Relaxed surfaces of LiSn2O6H3 (Pmn21)

Miller indices refer to the conventional cell with roughly a = 9.4 Å, b = 4.5 Å, c = 5.1 Å. A slab's termination, or an adsorbate's site, needn't be the most stable one. Unless it was free, the lattice is the bulk crystal's, which may come from another functional.

A (110) slab (18 H, 6 Li, 36 O and 12 Sn atoms), relaxed in r2SCAN+rVV10:
72
Lattice="5.1296 0 0 0 10.3488 0 0 0 28.7313" pbc="T T F"
H 1.907 4.059 7.316
O 2.525 3.618 7.906
H 2.529 6.655 8.432
O 3.545 10.123 8.497
Li 2.573 1.565 8.628
H 2.826 9.61 8.941
O 1.961 6.289 9.121
O 0.767 1.19 9.339
Sn 5.089 9.73 9.702
Sn 2.456 4.344 9.774
O 4.277 7.824 9.995
O 3.301 2.56 10.168
O 1.743 9.005 10.164
O 0.651 4.047 10.496
H 4.927 7.347 10.596
Sn 0.006 2.215 10.911
Sn 2.473 7.32 10.997
H 2.446 1.947 11.256
O 3.204 5.422 11.295
O 4.409 0.261 11.439
O 0.693 6.852 11.862
O 1.783 1.717 11.999
Li 5.008 5.02 12.062
H 4.982 10.222 12.21
H 2.383 4.842 12.606
Li 2.549 10.022 12.561
O 4.359 2.975 12.736
O 3.253 8.128 12.701
O 0.681 9.6 13.285
O 1.867 4.445 13.372
H 5.014 2.714 13.47
Sn 5.066 7.709 13.527
Sn 2.573 2.478 13.781
H 2.385 7.603 13.914
O 3.319 0.634 14.144
O 4.301 5.858 14.15
O 0.755 2.072 14.587
O 1.736 7.196 14.581
H 4.95 5.452 14.818
Sn 0.008 0.228 14.951
Sn 2.502 5.345 15.204
H 2.449 10.341 15.261
O 3.245 3.454 15.446
O 4.432 8.61 15.359
O 0.688 4.927 16.03
O 1.794 10.08 15.995
H 4.948 8.213 16.125
Li 5.114 3.033 16.17
H 2.417 2.833 16.521
O 4.347 0.989 16.732
Li 2.443 8.034 16.67
O 3.257 6.203 16.869
O 1.845 2.445 17.292
O 0.639 7.632 17.436
H 5.011 0.759 17.475
Sn 5.038 5.735 17.735
Sn 2.571 0.491 17.82
H 2.362 5.708 18.135
O 3.216 9.008 18.235
O 0.736 0.146 18.563
O 4.308 4.05 18.567
O 1.712 5.231 18.736
Sn 2.524 3.324 19.029
Sn 5.021 8.711 18.957
O 3.332 1.517 19.392
O 4.525 6.766 19.611
H 0.262 3.445 19.791
Li 0.008 1.141 20.103
O 0.98 2.932 20.234
H 5.094 6.4 20.299
O 5.09 9.437 20.825
H 4.471 8.996 21.415

A (110) slab (18 H, 6 Li, 36 O and 12 Sn atoms), relaxed in r2SCAN+rVV10:
72
Lattice="5.1296 0 0 0 10.3488 0 0 0 26.0956" pbc="T T F"
H 3.904 5.762 6.416
O 3.08 6.252 6.522
H 2.361 8.604 7.124
O 3.664 1.64 7.181
Li 2.656 3.261 7.507
H 2.965 1.08 7.588
O 1.917 8.312 7.93
O 0.83 3.123 7.998
Sn 0.065 1.303 8.422
Sn 2.597 6.369 8.433
O 4.38 9.768 8.72
O 3.383 4.517 8.777
O 1.862 0.668 8.94
O 0.775 5.984 9.1
H 5.029 9.276 9.311
Sn 0.091 4.18 9.561
Sn 2.569 9.289 9.715
H 2.532 3.934 9.925
O 3.319 7.389 9.999
O 4.499 2.236 10.123
O 0.793 8.814 10.58
O 1.872 3.695 10.661
Li 0 6.987 10.733
H 5.065 1.856 10.906
Li 2.625 1.638 11.236
H 2.496 6.803 11.27
O 4.445 4.937 11.384
O 3.347 10.108 11.413
O 0.762 1.23 11.979
O 1.962 6.41 12.033
H 5.098 4.673 12.119
Sn 0.029 9.681 12.231
Sn 2.655 4.447 12.453
H 2.477 9.588 12.603
O 3.397 2.607 12.838
O 4.393 7.823 12.824
O 0.833 4.043 13.258
O 1.828 9.176 13.271
H 5.041 7.41 13.493
Sn 0.09 2.203 13.643
Sn 2.593 7.318 13.865
H 2.533 1.977 13.977
O 4.527 0.24 14.063
O 3.327 5.419 14.117
O 1.88 1.713 14.711
O 0.782 6.891 14.683
H 5.06 10.196 14.825
Li 0.06 5.012 14.86
H 2.5 4.794 15.19
O 4.437 2.955 15.435
Li 2.565 10.012 15.363
O 3.358 8.185 15.515
O 1.934 4.414 15.973
O 0.754 9.609 16.096
H 5.096 2.716 16.171
Sn 0.004 7.709 16.381
Sn 2.656 2.469 16.535
H 2.464 7.723 16.785
O 3.34 0.666 16.996
O 4.427 5.982 17.155
O 0.818 2.133 17.319
O 1.816 7.231 17.376
Sn 0.032 0.281 17.663
Sn 2.63 5.347 17.674
O 3.395 3.527 18.098
O 4.482 8.687 18.166
H 0.4 5.569 18.508
Li 0.092 3.389 18.588
O 1.099 5.01 18.915
H 4.925 8.395 18.972
O 0.516 0.398 19.574
H 1.339 0.888 19.679

A (010) slab (18 H, 6 Li, 36 O and 12 Sn atoms), relaxed in r2SCAN+rVV10:
72
Lattice="5.1296 0 0 0 9.3108 0 0 0 29.5932" pbc="T T F"
H 3.01 2.823 7.164
H 3.01 6.488 7.164
H 1.474 0 7.323
O 2.34 2.941 7.843
O 2.34 6.37 7.843
O 2.225 0 7.927
Sn 2.448 1.613 9.333
Li 2.458 4.655 9.297
Sn 2.448 7.698 9.333
O 0.642 1.588 10.096
O 0.642 7.723 10.096
O 3.257 0 10.239
O 0.724 4.655 10.251
O 3.28 3.078 10.408
O 3.28 6.233 10.408
Li 5.043 0 11.109
Sn 5.106 3.088 11.267
Sn 5.106 6.223 11.267
H 2.425 0 11.692
H 2.42 3.154 11.709
H 2.42 6.157 11.709
O 1.867 0 12.518
O 1.76 3.03 12.468
O 4.416 4.655 12.542
O 1.76 6.281 12.468
O 4.332 1.621 12.592
O 4.332 7.69 12.592
H 4.986 1.523 13.362
H 4.963 4.655 13.393
H 4.986 7.788 13.362
Sn 2.547 1.593 13.78
Sn 2.547 7.718 13.78
Li 2.495 4.655 13.897
O 0.727 1.574 14.675
O 0.727 7.737 14.675
O 3.245 0 14.825
O 0.68 4.655 14.768
O 3.292 3.081 14.918
O 3.292 6.229 14.918
Li 5.059 0 15.696
Sn 5.111 3.062 15.813
Sn 5.111 6.248 15.813
H 2.398 0 16.2
H 2.421 3.133 16.231
H 2.421 6.178 16.231
O 1.767 3.035 17.001
O 1.767 6.276 17.001
O 1.851 0 17.051
O 4.325 1.626 17.125
O 4.432 4.655 17.075
O 4.325 7.685 17.125
H 4.985 1.502 17.884
H 4.99 4.655 17.902
H 4.985 7.809 17.884
Sn 2.541 1.568 18.327
Sn 2.541 7.743 18.327
Li 2.479 4.655 18.485
O 0.715 1.577 19.185
O 0.715 7.734 19.185
O 3.289 0 19.342
O 0.692 4.655 19.354
O 3.207 3.067 19.497
O 3.207 6.243 19.497
Li 5.023 0 20.296
Sn 5.013 3.042 20.26
Sn 5.013 6.269 20.26
O 4.79 4.655 21.667
O 4.905 1.715 21.75
O 4.905 7.596 21.75
H 4.039 4.655 22.27
H 0.445 1.833 22.429
H 0.445 7.478 22.429

A (210) slab (24 H, 8 Li, 48 O and 16 Sn atoms), relaxed in r2SCAN+rVV10 with the first 38 atoms held:
96
Lattice="5.1296 0 0 0 12.9736 0 0 0 27.7088" pbc="T T F"
O 3.263 5.084 11.424
O 0.698 11.621 11.373
H 5.015 7.176 11.467
Sn 2.564 6.964 11.767
O 1.802 8.922 11.836
O 4.367 2.321 11.954
Li 5.084 4.469 12.059
H 2.437 4.149 12.388
O 0.748 6.326 12.415
H 5.015 1.833 12.577
O 3.313 12.649 12.584
Sn 2.564 1.539 12.798
O 1.895 3.549 13.006
O 4.46 10.01 13.033
Sn 5.129 12.02 13.241
O 0.748 0.911 13.455
H 2.45 11.726 13.462
O 3.313 7.234 13.624
H 5.002 9.41 13.651
Li 2.519 9.091 13.98
O 1.802 11.239 14.085
O 4.367 4.638 14.203
Sn 5.129 6.596 14.272
H 2.45 6.384 14.572
O 0.698 8.475 14.615
O 3.263 1.939 14.666
H 5.015 4.03 14.709
Sn 2.564 3.818 15.009
O 1.802 5.776 15.078
O 4.367 12.148 15.196
Li 5.084 1.323 15.301
H 2.437 1.004 15.629
O 0.748 3.18 15.657
O 3.313 9.503 15.826
H 5.015 11.661 15.819
Sn 2.564 11.367 16.04
O 1.895 0.403 16.248
O 4.46 6.865 16.274
O 3.62 0.495 6.877
H 2.936 12.766 6.924
O 4.27 10.839 7.701
Li 2.617 1.89 7.766
O 1.746 11.796 7.882
Sn 5.123 12.718 7.945
O 3.205 8.301 8.128
H 4.935 10.209 8.132
O 0.803 1.566 8.166
O 4.105 5.525 8.461
H 2.64 7.663 8.646
Sn 2.528 10.089 8.592
H 4.829 4.925 8.731
Li 4.963 7.342 8.984
O 0.707 9.441 9.173
O 3.316 2.839 9.294
Sn 2.602 4.795 9.585
O 1.837 6.676 9.801
O 4.417 0.146 9.86
Sn 0.01 2.196 9.935
O 0.78 4.028 9.97
H 2.447 1.922 10.243
O 3.299 10.445 10.418
H 4.969 12.539 10.507
O 1.807 1.412 10.848
Li 2.577 12.23 10.86
O 4.363 7.787 10.968
Sn 5.12 9.723 11.031
H 2.445 9.545 11.362
Sn 0.001 8.879 16.501
H 2.467 8.53 16.553
O 0.771 10.744 16.686
O 3.319 4.134 16.859
H 4.995 6.26 16.882
Li 2.445 5.931 17.14
O 1.847 8.005 17.196
Sn 5.092 3.409 17.547
O 4.37 1.526 17.761
O 0.698 5.319 17.886
O 3.354 11.826 17.894
H 2.417 3.269 17.95
Sn 2.601 0.722 18.137
O 1.76 2.628 18.35
O 4.465 9.038 18.423
Li 0.186 11.139 18.569
H 0.322 0.595 18.801
Sn 2.663 8.362 19.048
H 2.562 10.794 19.072
O 1.033 12.966 19.124
O 3.325 6.539 19.427
H 0.235 8.306 19.393
O 4.399 3.828 19.534
O 1.992 10.142 19.548
Sn 0.009 5.797 19.708
O 0.878 7.674 19.881
H 4.782 3.274 20.226
O 0.64 5.225 21.467
H 1.271 5.857 21.827

A (001) slab (12 H, 4 Li, 24 O and 8 Sn atoms), relaxed in r2SCAN+rVV10 with the first 24 atoms held:
48
Lattice="4.5173 0 0 0 9.3108 0 0 0 23.4856" pbc="T T F"
O 0.082 1.614 9.705
O 0.082 7.696 9.705
O 0.018 4.655 9.798
H 0.881 4.655 10.34
Li 3.178 0 10.421
H 0.869 1.531 10.353
H 0.869 7.78 10.353
Sn 3.286 3.068 10.466
Sn 3.286 6.243 10.466
O 2.141 1.581 11.216
O 2.223 4.655 11.166
O 2.141 7.73 11.216
O 4.435 3.041 12.27
O 4.435 6.27 12.27
O 4.499 0 12.363
H 3.637 0 12.904
H 3.649 3.125 12.918
H 3.649 6.186 12.918
Sn 1.232 1.587 13.031
Li 1.339 4.655 12.986
Sn 1.232 7.723 13.031
O 2.294 0 13.731
O 2.376 3.074 13.781
O 2.376 6.236 13.781
O 0.274 3.052 6.952
O 0.274 6.259 6.952
O 0.101 0 7.133
H 3.878 3.099 7.311
H 3.878 6.212 7.311
H 3.68 0 7.506
Li 1.211 4.655 7.929
Sn 1.161 1.621 7.992
Sn 1.161 7.69 7.992
O 2.353 0 8.324
O 2.484 3.001 8.564
O 2.484 6.309 8.564
O 0.206 1.652 14.804
O 0.206 7.659 14.804
O 0.124 4.655 15.141
Li 3.496 0 15.448
Sn 3.437 3.043 15.458
Sn 3.437 6.268 15.458
H 1.451 4.655 15.967
H 1.68 1.54 16.218
H 1.68 7.771 16.218
O 2.386 4.655 16.35
O 2.606 1.592 16.524
O 2.606 7.719 16.524
